Relaxed structures: Pnma SrNbO3(010) on I4/mmm ZrAl3(001)

1 cell of SrNbO3(010) on 2 of ZrAl3(001), with [001] along [1-10]; the film is strained by −0.5% and −0.6% in the plane and +0.5% along its normal. The learned potential PET-MAD placed the film on the substrate, for up to three pairs of terminations. DFT then relaxed up to 6 Å on each side of the interface, with the rest of the substrate held and the rest of the film rigid, and the same atoms of each slab alone.

The interface (24 Al, 6 Nb, 18 O, 6 Sr and 8 Zr atoms), relaxed in r2SCAN+rVV10:
62
Lattice="3.994 3.994 0 -3.994 3.994 0 0 0 40.32" pbc="T T F"
Al -0.006 1.996 6.56
Al -2 3.993 6.562
Al 1.994 3.993 6.562
Al -0.006 5.99 6.56
Al -0.005 3.994 8.665
Al 3.989 3.994 8.665
Zr 1.993 1.996 8.761
Zr 1.993 5.99 8.761
Al -0.004 1.997 10.796
Al -2.001 3.994 10.795
Al 1.994 3.994 10.795
Al -0.003 5.991 10.796
Zr -1.997 1.997 12.813
Zr 1.997 1.997 12.813
Al 0 0 12.925
Al 0 3.994 12.925
Al 0 1.997 15.067
Al -1.997 3.994 15.067
Al 1.997 3.994 15.067
Al 0 5.991 15.067
Al -1.996 1.998 17.174
Al 1.998 1.997 17.213
Zr 0.001 0.001 17.313
Zr 0.001 3.994 17.312
Al -0.001 1.999 19.342
Al 0.003 5.991 19.342
Al -1.995 3.972 19.369
Al 1.997 4.019 19.373
Al 1.998 2 21.433
Zr -3.989 3.995 21.417
Zr -0.002 3.995 21.423
Al 1.999 5.988 21.778
Nb 0.068 1.991 23.687
Nb -0.063 5.992 23.687
O 0.001 7.985 23.719
O -1.994 1.999 23.806
O 0.002 3.991 23.769
O -1.994 5.989 24.265
Sr -1.996 3.923 25.645
Sr 1.99 4.07 25.64
O -0.181 1.913 25.815
O 0.198 6.05 25.814
O 2.002 2.226 27.671
O -0.227 3.991 27.71
Nb 0.014 1.997 27.781
Nb 0 5.978 27.781
O -3.769 3.992 27.923
O 2.001 5.772 27.981
O 0.125 2.147 29.816
Sr -1.938 3.918 29.764
Sr 2.066 3.933 29.764
O -0.161 5.876 29.816
O -3.732 3.998 31.664
O 1.994 5.734 31.655
Nb -0.002 2.009 31.844
Nb -0.012 5.994 31.842
O 1.995 2.265 31.986
O -0.265 3.998 31.978
Sr -2.15 4.031 33.711
Sr 1.952 4.149 33.711
O -0.134 1.76 33.839
O 0.239 6.112 33.838

The strained slab of Pnma SrNbO3(010) alone (6 Nb, 18 O and 6 Sr atoms), relaxed in r2SCAN+rVV10:
30
Lattice="3.994 3.994 0 -3.994 3.994 0 0 0 24" pbc="T T F"
O -0.009 0.013 6.938
O -2.002 2.013 6.933
Nb -0.019 2.001 7.04
Nb 0.004 6.016 7.04
O 1.992 2.012 7.065
O -0.007 4.006 7.06
Sr -2.008 4.018 8.827
Sr 1.979 4.012 8.826
O -0.084 1.909 8.974
O 0.1 6.074 8.974
O 2.002 2.251 10.87
O -0.248 3.994 10.879
Nb 0.013 2.001 10.991
Nb 0.001 5.985 10.991
O -3.748 3.995 11.1
O 2.002 5.752 11.108
O 0.126 2.153 13.019
Sr -1.937 3.923 12.967
Sr 2.067 3.938 12.967
O -0.16 5.882 13.019
O -3.731 4.003 14.867
O 1.996 5.739 14.858
Nb -0.001 2.014 15.047
Nb -0.011 6 15.045
O 1.996 2.271 15.189
O -0.264 4.004 15.181
Sr -2.149 4.036 16.914
Sr 1.954 4.155 16.915
O -0.133 1.765 17.042
O 0.24 6.117 17.041

The interface (24 Al, 6 Nb, 18 O, 6 Sr and 8 Zr atoms), relaxed in r2SCAN+rVV10:
62
Lattice="3.994 3.994 0 -3.994 3.994 0 0 0 40.32" pbc="T T F"
Al 1.994 1.998 6.53
Al 1.994 5.992 6.53
Zr -0.002 3.992 6.702
Zr 3.992 3.992 6.702
Al 0 1.996 8.657
Al -1.996 3.995 8.657
Al 1.998 3.995 8.657
Al 0 5.99 8.657
Zr -3.99 3.992 10.674
Zr 0.004 3.992 10.674
Al -1.994 1.995 10.843
Al -1.994 5.989 10.843
Al 0 1.997 12.932
Al -1.997 3.994 12.932
Al 1.997 3.994 12.932
Al 0 5.991 12.932
Al 0 0 15.074
Al 0 3.994 15.074
Zr -1.997 1.997 15.186
Zr 1.997 1.997 15.186
Al 0.001 1.998 17.234
Al -1.996 3.995 17.234
Al 1.998 3.994 17.234
Al 0.001 5.992 17.234
Al 0.019 0.018 19.339
Zr 2.025 2.024 19.31
Al -0.016 3.978 19.338
Zr 1.972 5.966 19.31
Al 0.001 2 21.423
Al -1.996 3.997 21.423
Al 2.002 3.996 21.579
Al 0.003 5.99 21.584
O 1.997 3.994 23.493
O 0.006 5.995 23.494
Nb 0.113 0.115 23.602
Nb -0.105 3.879 23.602
O -0.006 1.994 24.382
O -1.988 4.005 24.368
Sr 2.03 2.044 25.707
Sr 1.951 5.97 25.709
O 0.241 4.208 25.833
O -0.207 7.753 25.833
O -0.149 1.995 27.664
O -1.989 4.15 27.658
Nb -3.984 3.987 27.756
Nb 0.013 3.99 27.756
O 2.004 3.837 28.008
O 0.163 5.99 28.003
O 0.128 0.155 29.808
O -0.158 3.884 29.807
Sr -1.925 5.934 29.756
Sr 2.059 5.919 29.755
O 1.998 3.741 31.646
O 0.265 5.999 31.655
Nb 0.001 0.017 31.835
Nb -0.009 4.002 31.833
O -0.261 2.006 31.969
O -1.996 4.267 31.978
Sr 1.956 2.157 33.703
Sr 1.847 6.032 33.702
O 0.242 4.12 33.83
O -0.13 7.755 33.83

The interface (24 Al, 6 Nb, 18 O, 6 Sr and 8 Zr atoms), relaxed in r2SCAN+rVV10:
62
Lattice="3.994 3.994 0 -3.994 3.994 0 0 0 40.96" pbc="T T F"
Al -0.006 1.996 6.772
Al -2 3.993 6.774
Al 1.994 3.993 6.774
Al -0.006 5.99 6.772
Al -0.005 3.994 8.877
Al 3.989 3.994 8.877
Zr 1.993 1.996 8.973
Zr 1.993 5.99 8.973
Al -0.004 1.997 11.007
Al -2.001 3.994 11.007
Al 1.994 3.994 11.007
Al -0.003 5.991 11.007
Zr -1.997 1.997 13.025
Zr 1.997 1.997 13.025
Al 0 0 13.137
Al 0 3.994 13.137
Al 0 1.997 15.279
Al -1.997 3.994 15.279
Al 1.997 3.994 15.279
Al 0 5.991 15.279
Al 1.997 1.997 17.393
Al 1.996 5.991 17.393
Zr 0 0.001 17.516
Zr -0.001 3.994 17.516
Al -0.001 1.997 19.594
Al -1.998 3.994 19.594
Al 1.996 3.994 19.589
Al -0.001 5.991 19.589
Al 2.003 2.005 21.398
Al 1.989 5.984 21.398
Zr 0.006 0.008 21.895
Zr -0.008 3.987 21.895
O -0.055 3.943 24.069
O -3.942 4.045 24.069
Sr -1.979 2.019 24.389
Sr 1.973 1.977 24.389
Nb 0.003 4 26.135
O 1.994 3.994 26.103
Nb 3.986 3.99 26.135
O -0.001 5.992 26.108
O -0.004 1.999 26.238
O -2 3.997 26.243
O 3.886 3.923 28.186
O 0.08 4.092 28.187
Sr -1.981 5.97 28.197
Sr 2.012 5.971 28.195
O 0.252 2.01 30.104
O -2.01 3.743 30.091
Nb -0.006 4.009 30.204
Nb 3.977 4 30.204
O 1.985 4.281 30.306
O -0.286 6.003 30.294
O 0.064 0.076 32.218
O -0.089 3.934 32.219
Sr 1.961 2.038 32.334
Sr 1.951 6.024 32.336
O 1.969 4.016 34.136
O -0.025 6.017 34.143
Nb -0.021 0.041 34.165
O -0.038 2.023 34.232
O -2.025 4.03 34.239
Nb -0.04 4.017 34.164

The strained slab of Pnma SrNbO3(010) alone (6 Nb, 18 O and 6 Sr atoms), relaxed in r2SCAN+rVV10:
30
Lattice="3.994 3.994 0 -3.994 3.994 0 0 0 24" pbc="T T F"
Sr 1.831 2.053 7.026
Sr -2.054 2.168 7.025
O -0.141 3.802 6.967
O -3.793 4.126 6.967
O 1.971 4.328 8.817
O -0.335 6.017 8.825
Nb -0.028 4.027 8.934
Nb 3.961 4.023 8.934
O 0.274 2.023 9.099
O -2.023 3.72 9.108
Sr -1.96 1.964 11.021
O 3.836 3.917 10.976
O 0.088 4.143 10.976
Sr -1.966 5.95 11.021
O 0.248 2.015 12.91
O -2.014 3.749 12.896
Nb -0.01 4.014 13.01
Nb 3.973 4.006 13.009
O 1.981 4.287 13.111
O -0.29 6.008 13.1
O 0.06 0.082 15.024
O -0.093 3.939 15.025
Sr 1.957 2.043 15.14
Sr 1.947 6.029 15.142
O 1.965 4.022 16.942
O -0.029 6.023 16.948
Nb -0.025 0.046 16.97
O -0.042 2.029 17.038
O -2.029 4.036 17.045
Nb -0.045 4.023 16.97
